Computed properties of ScAlTe3 (P3m1)

ScAlTe3 was built from ScInTe3 (P3m1; itself a randomly generated crystal) by replacing In by Al.

We optimised the atoms and lattice with plane-wave r2SCAN+D3(BJ) in our DFT code, keeping the symmetry. We then ran the hybrid HSE06 (VASP) on the result. For comparison we relaxed it with PBE+D3(BJ) (our DFT code).

Computing times, on virtual CPUs of a shared Intel Xeon (Granite Rapids) server
Method | k-points | One run
r2SCAN+D3(BJ) (our DFT code) | 11×11×4 | 3.6 min on 1 CPU
r2SCAN+D3(BJ) (GPAW) | 11×11×4 | not given
PBE+D3(BJ) (our DFT code) | 11×11×4 | 90 s on 1 CPU
r2SCAN+SOC (our DFT code) | 11×11×4 | 6.8 min on 2 CPUs
HSE06 (VASP) | 6×6×2 | not given
One run is the wall time to compute the 5-atom cell from scratch, at fixed geometry with those k-points, plus any analysis of its bands, orbitals and charges, which differs between methods.

A machine-learned potential finds that this structure, once disturbed, distorts and gains at least 117 meV per atom. Spin-orbit coupling is left out of the properties listed below, though the crystal holds Te. In r2SCAN+D3(BJ), the valence edge lies off the points of symmetry and was only roughly located, which at times puts the hole mass 10% or more off.

data_ScAlTe3
_symmetry_space_group_name_H-M 'P3m1'
_symmetry_Int_Tables_number 156
_cell_length_a 4.139
_cell_length_b 4.139
_cell_length_c 10.598
_cell_angle_alpha 90
_cell_angle_beta 90
_cell_angle_gamma 120
loop_
_atom_site_label
_atom_site_fract_x
_atom_site_fract_y
_atom_site_fract_z
Sc1 0.3333 0.6667 0.5911
Al1 0.6667 0.3333 0.1736
Te1 0 0 0.0451
Te2 0.3333 0.6667 0.3333
Te3 0.6667 0.3333 0.7246

Band gap (eV): r2SCAN+D3(BJ) gives 0.60, HSE06 gives 0.82, PBE+D3(BJ) gives 0.27
Formation energy (eV/atom): r2SCAN+D3(BJ) gives −0.735, PBE+D3(BJ) gives −0.568
Volume per atom (Å³): r2SCAN+D3(BJ) gives 31.45, PBE+D3(BJ) gives 30.18
Harmonic-mean electron mass (m_e): r2SCAN+D3(BJ) gives 0.571
Harmonic-mean hole mass (m_e): r2SCAN+D3(BJ) gives 0.53
Highest TO phonon at Γ (cm⁻¹): PBE+D3(BJ) gives 307

In r2SCAN+D3(BJ) the gap is indirect; the valence edge is mainly Te p; the conduction edge is mainly Sc d and Al s.

At 0 K, PBE+D3(BJ) finds a vibration that is very soft or unstable.